Relaxed crystal structures

Ti4GeSi3 (P21/m), relaxed in PBEsol:
{"group": "P2_1/m", "cell": {"a": 4.991, "b": 3.637, "c": 13.019, "beta": 90.06}, "sites": [["Ti", "2e", 0.1264, 0.25, 0.0847], ["Ti", "2e", 0.1296, 0.25, 0.5872], ["Ti", "2e", 0.3655, 0.25, 0.8398], ["Ti", "2e", 0.3701, 0.25, 0.3412], ["Ge", "2e", 0.8458, 0.25, 0.7737], ["Si", "2e", 0.6441, 0.25, 0.0224], ["Si", "2e", 0.6464, 0.25, 0.5214], ["Si", "2e", 0.845, 0.25, 0.2735]]}

Ti32Ge8Si24B (Cm), no spin, relaxed in r2SCAN:
{"group": "Cm", "cell": {"a": 10.023, "b": 14.735, "c": 13.118, "beta": 90.16}, "sites": [["B", "2a", 0.4613, 0, 0.4175], ["Ti", "2a", 0.0629, 0, 0.0839], ["Ti", "2a", 0.5635, 0, 0.0855], ["Ti", "4b", 0.0633, 0.2488, 0.0833], ["Ti", "2a", 0.0649, 0, 0.5859], ["Ti", "2a", 0.5623, 0, 0.5835], ["Ti", "4b", 0.0632, 0.2494, 0.5882], ["Ti", "2a", 0.183, 0, 0.8398], ["Ti", "2a", 0.6826, 0, 0.8394], ["Ti", "4b", 0.1824, 0.2499, 0.8399], ["Ti", "2a", 0.1914, 0, 0.3436], ["Ti", "2a", 0.6793, 0, 0.3434], ["Ti", "4b", 0.1864, 0.2505, 0.3413], ["Ge", "2a", 0.4236, 0, 0.7748], ["Ge", "2a", 0.9239, 0, 0.7746], ["Ge", "4b", 0.4232, 0.2503, 0.7743], ["Si", "2a", 0.3219, 0, 0.0223], ["Si", "2a", 0.8211, 0, 0.0211], ["Si", "4b", 0.3211, 0.2503, 0.0212], ["Si", "2a", 0.3201, 0, 0.5235], ["Si", "2a", 0.8212, 0, 0.5212], ["Si", "4b", 0.3196, 0.2527, 0.5265], ["Si", "2a", 0.4237, 0, 0.2694], ["Si", "2a", 0.9216, 0, 0.2748], ["Si", "4b", 0.4234, 0.2536, 0.2682], ["Ti", "4b", 0.437, 0.1252, 0.9156], ["Ti", "4b", 0.9372, 0.1248, 0.9155], ["Ti", "4b", 0.436, 0.1408, 0.4133], ["Ti", "4b", 0.9353, 0.1264, 0.4134], ["Ti", "4b", 0.3185, 0.1258, 0.1588], ["Ti", "4b", 0.8182, 0.1237, 0.1583], ["Ti", "4b", 0.3137, 0.1251, 0.6601], ["Ti", "4b", 0.8137, 0.1236, 0.6606], ["Ge", "4b", 0.0789, 0.1233, 0.2269], ["Ge", "4b", 0.578, 0.1274, 0.2244], ["Si", "4b", 0.1797, 0.1247, 0.9771], ["Si", "4b", 0.6789, 0.1249, 0.9772], ["Si", "4b", 0.178, 0.1269, 0.4792], ["Si", "4b", 0.679, 0.1263, 0.4803], ["Si", "4b", 0.0758, 0.1246, 0.7268], ["Si", "4b", 0.5754, 0.1248, 0.7261]]}
